Relaxed structures: amorphous La91Hf9 oxynitride with 10% N

A learned potential made each cell by melting and quenching, and DFT then relaxed it at 0 K.

A cell of the glass, with its volume free (Hf4La36N6O53), relaxed in r2SCAN+rVV10:
99
Lattice="11.9631 0 0 0 11.9631 0 0 0 11.9631" pbc="T T T"
O 6.083 7.307 0.035
La 10.002 6.85 0.244
La 11.377 2.78 0.391
La 4.505 0.501 0.498
O 1.988 1.965 0.503
O 3.244 7.717 0.771
La 7.225 9.254 0.89
O 5.024 10.168 0.893
La 4.511 5.699 1.104
O 9.159 1.967 1.193
O 10.546 4.825 1.179
O 1.827 10.395 1.154
La 6.997 2.957 1.302
O 4.645 3.411 1.607
O 11.749 7.856 1.578
O 2.116 5.185 1.671
O 8.631 7.507 1.943
N 6.444 0.757 2.06
O 10.816 11.065 2.156
La 0.994 0.28 2.29
La 3.509 9.456 2.42
O 3.557 0.446 2.665
N 11.894 2.406 2.877
La 2.701 3.214 2.904
O 7.987 10.138 2.887
O 5.287 6.958 3.081
La 10.164 9.103 3.063
La 8.908 0.439 3.182
O 7.744 4.04 3.335
La 10.29 4.027 3.348
La 1.145 6.782 3.295
La 7.419 6.318 3.487
Hf 5.351 0.464 3.733
O 3.055 5.236 4.295
O 3.026 8.133 4.341
O 4.938 10.501 4.339
O 0.83 11.912 4.608
N 11.821 5.335 4.674
O 11.749 8.397 4.656
O 4.943 2.169 4.766
O 7.099 0.358 4.899
Hf 4.389 6.591 4.916
O 9.351 2.155 5.003
O 8.442 7.572 5.128
La 7.218 9.774 5.116
O 9.573 10.773 5.084
La 11.879 1.9 5.306
La 7.014 3.035 5.413
O 2.058 2.754 5.463
O 6.044 5.379 5.503
O 5.606 8.061 5.9
La 11.753 10.379 5.992
La 10.553 6.845 6.059
La 3.792 9.52 6.183
La 1.706 4.935 6.295
O 3.263 6.718 6.695
La 8.743 0.334 6.847
La 3.631 1.918 6.887
O 11.069 0.489 7.018
O 9.108 5.298 7.242
La 7.173 6.635 7.197
O 1.841 9.997 7.363
O 7.419 10.264 7.459
O 4.126 11.535 7.543
O 6.818 1.867 7.608
O 10.624 8.807 7.634
O 0.163 6.07 7.762
O 3.211 3.862 8.046
N 1.933 1.264 8.744
La 0.764 8.262 8.659
O 6.412 4.995 8.827
La 4.065 5.915 8.759
Hf 2.479 11.345 8.899
La 6.127 11.661 9.044
La 10.511 5.159 9.192
O 5.794 7.548 9.209
La 11.346 0.887 9.303
La 8.858 9.352 9.28
N 9.045 11.909 9.33
La 7.547 3.009 9.545
O 9.935 2.992 9.784
O 2.707 7.651 9.805
O 0.761 10.586 9.765
N 8.753 6.806 10.015
O 3.951 11.197 10.302
La 2.481 3.038 10.44
Hf 6.904 6.259 10.452
O 6.852 10.122 10.592
O 0.57 4.28 10.653
O 11.717 7.644 10.654
O 6.465 1.4 10.89
O 3.548 5.131 10.917
La 4.448 8.852 10.893
O 7.032 4.541 11.508
La 8.774 0.078 11.618
O 11.133 0.433 11.567
La 1.543 6.377 11.654
O 9.43 9.608 11.743
La 11.872 9.975 11.91

A cell of the glass, with its volume free (Hf3La38N6O54), relaxed in r2SCAN+rVV10:
101
Lattice="12.0686 0 0 0 12.0686 0 0 0 12.0686" pbc="T T T"
O 3.198 8.145 0.056
O 6.297 7.798 0.4
La 1.839 4.768 0.45
O 2.013 2.183 0.641
N 9.628 10.338 0.621
O 6.794 1.846 0.671
O 0.388 6.647 0.662
La 11.511 2.126 0.776
O 6.243 4.762 0.875
N 6.61 10.629 1.043
O 9.312 7.495 1.073
La 1.26 8.869 1.237
O 0.336 11.994 1.3
Hf 2.383 0.272 1.482
La 4.674 3.108 1.5
La 8.456 0.119 1.665
O 4.358 0.76 1.752
O 9.04 4.533 1.839
La 4.83 9.25 1.831
O 0.145 4.087 1.853
La 7.364 6.454 2.089
La 10.872 5.882 2.302
Hf 9.686 9.136 2.296
O 2.618 10.413 2.274
O 3.159 4.675 2.479
O 10.255 1.551 2.585
O 11.485 8.458 2.771
O 5.525 7.402 3.123
O 2.054 1.189 3.395
La 7.925 3.094 3.376
O 9.757 10.751 3.592
O 7.336 0.687 3.737
O 8.613 7.979 3.734
La 11.953 0.3 3.841
O 5.414 2.951 3.76
La 1.38 3.557 3.857
La 5.043 0.457 3.954
O 4.934 10.132 4.162
O 7.318 5.122 4.402
La 4.553 5.307 4.651
N 11.204 4.941 4.831
La 6.51 8.66 4.948
La 11.472 9.288 5.109
O 9.009 2.517 5.323
O 1.422 8.143 5.382
La 9.076 6.264 5.522
La 8.569 0.04 5.562
N 0.107 1.882 5.606
N 2.419 4.645 5.621
O 0.936 10.969 5.598
La 3.038 9.741 5.701
O 4.655 7.505 5.78
O 4.123 0.162 6.104
Hf 10.794 3.28 6.163
La 0.632 6.182 6.266
La 2.496 1.81 6.519
O 7.227 10.333 6.544
O 10.249 10.776 6.465
O 10.541 7.8 6.583
La 7.351 3.256 6.884
O 9.24 4.625 7.193
O 5.498 4.744 7.223
O 7.587 7.374 7.173
O 7.153 0.986 7.331
La 11.733 0.086 7.667
O 12.005 4.141 7.69
O 10.127 1.819 7.779
La 5.245 7.06 7.894
La 9.021 9.302 7.882
O 3.915 9.42 8.009
La 5.415 11.463 7.983
O 1.874 0.416 8.215
O 3.083 2.967 8.453
La 2.022 4.947 8.81
La 8.349 5.801 9.075
O 0.806 7.071 9.06
O 10.04 11.121 9.256
La 8.356 0.837 9.434
N 7.686 3.242 9.421
La 5.251 3.483 9.395
La 10.9 3.236 9.541
O 3.552 6.657 9.518
O 4.982 1.131 9.667
O 9.211 7.952 9.825
La 2.415 8.656 9.793
O 6.251 5.941 9.89
O 6.936 10.932 9.878
O 12.044 1.205 10.305
La 2.322 1.516 10.256
O 0.86 4.001 10.532
O 9.932 5.08 10.708
La 11.205 7.127 10.759
O 0.469 9.218 11.125
La 11.261 11.179 11.235
O 3.884 4.06 11.263
La 7.824 9.245 11.5
O 9.518 1.656 11.56
La 4.809 6.328 11.607
La 5.435 0.052 11.744
O 2.995 11.724 11.66
La 8.088 3.614 11.841

A cell of the glass, with its volume free (Hf4La36N6O53), relaxed in r2SCAN+rVV10:
99
Lattice="11.9202 0 0 0 11.9202 0 0 0 11.9202" pbc="T T T"
O 11.712 10.499 0.107
O 5.874 10.75 0.076
O 11.622 7.006 0.648
La 6.084 3.668 0.773
La 7.709 0.149 0.946
La 8.829 5.895 0.923
La 10.159 8.967 0.981
O 3.092 6.449 1.089
La 1.078 0.483 1.186
O 0.317 2.689 1.179
La 2.51 3.87 1.188
N 3.309 1.403 1.273
O 7.999 8.176 1.518
O 1.99 9.269 1.522
La 4.135 10.311 1.63
O 7.033 5.338 2.264
La 1.134 7.225 2.4
O 9.295 10.7 2.429
O 7.015 2.186 2.494
O 9.831 4.479 2.544
La 5.069 6.506 2.514
O 4.358 3.975 2.702
O 6.301 11.39 2.852
O 5.125 8.774 3.003
La 4.703 1.512 3.23
O 1.502 4.902 3.191
O 11.065 8.243 3.421
La 7.443 9.439 3.4
O 0.26 0.639 3.508
La 11.437 3.31 3.525
O 3.373 11.38 3.728
La 7.9 4.066 3.874
La 11.003 10.523 4.102
La 7.686 0.846 4.625
La 3.097 4.502 4.913
O 4.638 6.186 4.918
O 9.603 2.456 5.102
O 3.518 2.227 5.198
La 1.91 0.493 5.306
La 4.584 10.012 5.275
O 9.179 11.099 5.306
O 11.421 4.807 5.391
O 8.213 5.746 5.446
La 10.456 6.889 5.538
O 6.662 2.784 5.568
O 6.827 8.782 5.559
N 6.065 11.599 5.824
O 0.145 10.911 6.252
La 6.191 6.909 6.592
O 0.573 7.904 6.562
La 10.419 0.872 6.842
O 0.713 1.819 7.007
O 3.342 11.52 7.043
La 5.165 1.406 7.12
La 8.342 3.825 7.055
O 2.26 5.033 7.116
N 9.762 8.678 7.09
O 4.415 8.556 7.204
La 7.798 10.328 7.171
O 8.183 0.826 7.396
La 11.912 4.054 7.489
Hf 11.641 9.378 7.683
La 2.515 7.322 7.761
O 7.844 6.035 8.114
O 10.528 5.957 8.18
O 9.977 2.797 8.472
O 6.562 3.283 8.53
Hf 9.187 7.523 8.722
O 1.677 9.594 8.656
O 10.873 11.204 8.678
La 1.56 0.262 8.771
O 7.358 8.643 8.877
O 3.351 1.786 9.022
La 4.417 10.094 8.979
O 5.83 11.914 9.048
O 4.566 6.049 9.074
La 3.058 4.052 9.2
O 11.173 8.397 9.506
La 7.751 1.536 9.579
O 0.677 4.104 9.852
La 6.754 5.23 9.911
O 2.002 6.817 10.082
La 11.687 6.258 10.331
O 0.218 0.895 10.689
O 9.015 7.065 10.741
O 2.818 11.166 10.694
Hf 10.515 11.395 10.657
O 4.105 8.572 10.831
La 4.355 1.019 11.03
La 10.839 2.816 11.098
Hf 4.036 6.493 11.139
La 1.657 9.122 11.051
N 9.412 1.035 11.241
N 4.051 4.206 11.304
La 6.9 8.72 11.258
O 8.948 10.202 11.315
O 8.288 4.141 11.447
O 6.467 1.703 11.556
N 5.943 6.487 11.822

A cell of the glass, with its volume free (Hf4La36N6O53), relaxed in r2SCAN+rVV10:
99
Lattice="12.0527 0 0 0 12.0527 0 0 0 12.0527" pbc="T T T"
La 9.941 11.777 0.226
La 8.014 8.851 0.359
La 3.566 2.723 0.515
La 1.325 11.95 0.62
La 4.723 6.262 0.707
La 5.733 11.694 0.849
O 10.893 3.799 0.91
La 12.007 8.46 0.931
N 9.69 7.083 1.124
O 1.299 6.617 1.305
O 7.852 11.568 1.476
La 8.693 5.024 1.8
O 11.431 0.434 1.894
O 1.868 1.917 1.948
O 10.24 9.814 1.946
O 3.563 11.802 2.012
O 3.514 4.69 2.227
O 1.174 10.034 2.219
O 4.161 7.643 2.573
O 7.759 8.762 2.643
O 6.356 5.147 2.667
La 11.765 2.561 2.769
O 4.606 2.336 2.941
Hf 9.686 8.011 3.053
La 3.383 9.681 3.237
Hf 3.159 1.074 3.495
O 9.677 3.655 3.501
La 1.982 6.083 3.505
O 11.575 7.4 3.647
La 11.526 11.004 3.59
Hf 4.926 4.25 3.652
La 7.972 10.802 3.798
La 6.202 7.477 3.923
O 5.687 9.97 3.918
O 8.671 6.555 3.97
O 0.617 4.212 4.164
O 9.644 0.508 4.354
O 1.337 1.11 4.544
O 9.777 9.403 4.68
La 8.124 2.521 4.78
O 4.179 5.677 4.854
La 10.517 5.394 5.016
N 4 0.28 5.205
O 5.914 3.417 5.314
N 2.585 9.307 5.388
La 0.112 8.496 5.81
O 11.998 10.855 5.931
O 1.35 6.422 5.964
O 8.602 4.326 6.086
La 1.131 3.086 6.232
N 6.262 7.952 6.198
O 7.689 10.745 6.24
La 5.447 10.268 6.278
La 2.086 11.552 6.407
La 10.107 12.02 6.623
La 3.3 7.511 6.734
O 11.367 4.269 6.82
La 8.544 8.503 6.848
O 8.381 1.594 6.864
La 5.04 1.763 6.919
O 10.498 7.063 6.909
La 6.509 5.217 7.045
O 11.809 1.577 7.528
La 9.623 3.235 7.967
O 2.979 1.032 8.061
O 0.876 8.294 8.074
O 9.758 10.294 8.133
O 1.812 4.164 8.208
La 0.148 5.986 8.227
O 4.794 6.368 8.187
O 4.21 9.719 8.33
O 5.902 0.246 8.417
O 5.337 3.519 8.414
O 7.908 4.662 8.903
O 7.905 7.832 9.057
La 7.927 11.436 9.322
La 11.314 9.277 9.533
La 1.053 2.149 9.621
La 3.691 4.856 9.552
La 5.551 8.11 9.643
La 4.139 11.705 9.711
N 10.943 4.054 9.96
N 8.767 1.378 10.383
La 6.734 2.944 10.382
La 8.87 6.165 10.361
O 11.335 7.086 10.416
O 3.865 6.91 10.773
O 9.249 10.104 10.889
O 2.557 0.877 11.008
O 6.009 10.335 10.994
O 2.013 3.857 11.13
O 11.609 1.407 11.346
Hf 10.104 2.837 11.274
O 5.348 1.29 11.505
O 4.996 4.22 11.455
O 0.083 10.295 11.451
O 8.405 4.057 11.714
O 6.777 7.067 11.676
La 0.301 5.244 11.82

A cell of the glass, with its volume free (Hf3La38N6O54), relaxed in r2SCAN+rVV10:
101
Lattice="11.9776 0 0 0 11.9776 0 0 0 11.9776" pbc="T T T"
La 7.115 7.058 0.002
La 1.3 6.662 0.558
O 10.911 7.104 0.703
La 10.286 9.738 0.718
O 8.49 11.381 0.748
N 2.276 2.855 0.809
O 8.821 2.578 0.974
La 6.506 2.876 1.074
La 3.604 0.821 1.276
O 8.339 8.631 1.265
O 4.159 10.461 1.271
La 6.617 10.315 1.45
N 4.751 4.4 1.511
La 9.882 4.68 1.511
La 0.192 2.093 1.621
O 1.474 8.637 1.707
N 11.066 11.901 1.819
O 6.052 0.849 2.081
O 7.866 5.604 2.115
O 5.771 8.1 2.128
O 0.505 4.839 2.639
La 9.211 0.661 2.833
La 2.858 3.876 2.949
La 5.438 6.045 2.936
N 1.828 0.765 3.045
La 3.523 9.025 3.094
O 3.011 6.458 3.225
O 10.268 3.001 3.317
La 8.701 7.653 3.278
O 10.649 8.865 3.264
La 0.309 10.835 3.486
La 0.272 7.206 3.569
O 7.681 10.779 3.676
O 4.185 2.049 4.208
O 10.126 5.873 4.332
La 5.975 0.311 4.44
O 1.707 8.833 4.575
O 6.342 4.868 4.726
O 3.972 11.106 4.732
Hf 2.647 0.806 4.943
La 8.558 3.866 4.926
O 10.379 11.688 4.879
La 11.909 3.974 5.074
O 4.747 8.035 5.123
O 2.643 4.315 5.384
O 7.183 2.045 5.457
O 8.404 7.986 5.569
O 1.127 2.087 5.684
La 2.926 6.573 5.691
O 1.27 11.393 5.717
La 8.794 10.24 5.825
O 0.445 6.879 5.97
La 5.173 3.336 6.126
La 6.503 6.808 6.235
O 10.209 2.759 6.278
O 6.599 11.059 6.604
La 10.136 6.673 6.744
La 11.527 0.733 6.75
La 0.924 9.31 6.768
La 4.553 9.892 6.803
O 3.724 1.373 6.932
O 8.156 5.212 6.902
O 4.703 5.559 7.113
O 10.601 8.957 7.155
O 0.402 4.586 7.502
La 2.269 3.212 7.575
La 7.996 1.307 7.728
O 2.771 8.057 7.691
O 5.975 8.231 7.998
O 9.191 11.092 8.148
O 6.169 2.726 8.2
O 0.217 10.901 8.434
O 0.707 1.857 8.647
O 10.109 5.809 8.912
La 1.126 6.46 8.861
Hf 10.497 9.776 9.128
O 4.605 10.576 9.08
La 7.771 4.55 9.186
O 2.826 4.857 9.211
La 4.487 6.736 9.167
N 9.045 2.639 9.346
La 7.063 9.912 9.327
La 4.847 0.932 9.371
La 11.189 3.587 9.458
O 6.996 0.251 9.733
O 11.78 8.205 9.744
N 9.085 8.56 10.217
La 0.767 0.29 10.316
O 5.945 5.554 10.491
Hf 10.297 6.897 10.639
O 10.741 11.043 10.736
O 0.108 5.549 10.782
O 2.789 7.313 10.859
O 2.964 11.921 11.047
La 3.644 9.654 11.118
La 9.206 0.984 11.159
O 5.898 8.99 11.185
O 11.401 1.991 11.279
O 8.887 5.553 11.341
O 5.005 2.199 11.405
La 3.652 4.06 11.391

A cell of the glass, with its volume free (Hf4La36N6O53), relaxed in r2SCAN+rVV10:
99
Lattice="11.9504 0 0 0 11.9504 0 0 0 11.9504" pbc="T T T"
O 10.763 3.779 0.067
O 0.152 0.899 0.17
Hf 2.74 5.818 0.798
O 4.793 5.912 0.761
La 0.921 2.958 0.914
La 2.28 11.497 0.896
O 9.072 1.201 1.078
La 8.461 8.089 1.114
La 5.024 8.702 1.131
La 10.623 11.229 1.129
O 6.957 10.284 1.161
La 0.546 8.218 1.561
O 2.796 1.776 1.783
La 9.358 3.386 1.917
O 8.697 5.764 1.926
O 5.625 2.787 2.012
O 2.85 7.717 1.973
O 4.259 10.887 2.246
O 10.359 9.01 2.304
N 1.983 4.891 2.47
O 6.647 7.735 2.543
La 6.37 11.866 2.528
La 6.309 5.225 2.623
O 0.597 11.003 2.892
N 11.445 3.003 3.047
La 3.965 2.496 3.647
O 8.149 3.841 3.899
Hf 0.693 4.333 3.907
La 3.028 10.18 4.107
O 4.594 4.78 4.171
La 0.233 0.949 4.335
La 2.954 6.641 4.323
O 6.669 10.391 4.306
La 9.279 5.934 4.428
O 4.566 8.217 4.357
Hf 6.646 8.368 4.507
La 10.776 9.534 4.536
O 2.479 0.44 4.738
O 5.648 1.165 4.785
O 11.823 5.919 4.767
O 6.976 6.284 4.788
O 8.775 8.272 4.949
O 1.251 8.659 4.934
O 10.179 11.718 4.894
O 1.586 3.14 5.221
La 7.933 2.034 5.319
La 5.617 5.138 6.325
O 3.652 10.231 6.353
O 6.357 8.626 6.547
O 9.837 2.481 6.635
O 3.5 6.258 6.644
La 5.923 11.1 6.571
O 9.776 6.055 6.716
La 3.008 1.539 6.8
O 0.377 0.732 6.946
O 7.169 3.488 6.885
La 0.076 7.076 7.008
O 10.998 9.481 7.035
La 1.368 10.391 7.036
La 11.927 3.237 7.239
O 7.592 0.604 7.282
O 4.322 3.383 7.304
La 9.846 11.872 7.343
La 8.438 7.954 7.518
La 4.24 8.257 7.661
O 4.602 0.573 8.081
La 8.852 4.401 8.138
O 1.646 8.343 8.157
O 0.74 5.313 8.328
O 7.059 6.124 8.271
O 1.841 2.634 8.529
La 6.119 2.243 8.716
O 8.673 9.926 8.71
La 3.041 4.696 8.881
O 5.33 10.047 8.94
N 2.184 10.985 9.094
O 10.819 3.364 9.269
O 10.489 7.218 9.307
O 10.608 0.088 9.555
O 3.984 6.888 9.664
La 0.93 0.851 9.782
Hf 4.107 11.467 9.82
O 7.97 3.212 9.936
La 10.767 9.509 9.851
O 4.98 3.859 10.074
La 11.572 5.473 10.433
La 2.202 8.648 10.403
La 6.021 6.082 10.474
La 7.163 10.266 10.6
O 5.712 0.638 10.661
La 9.667 1.972 10.781
O 2.984 0.907 11.022
N 6.792 8.065 11.363
O 3.824 10.085 11.406
O 2.502 4.155 11.55
O 9.395 9.872 11.586
N 1.179 6.756 11.729
La 4.482 2.511 11.903
N 0.565 9.825 11.888
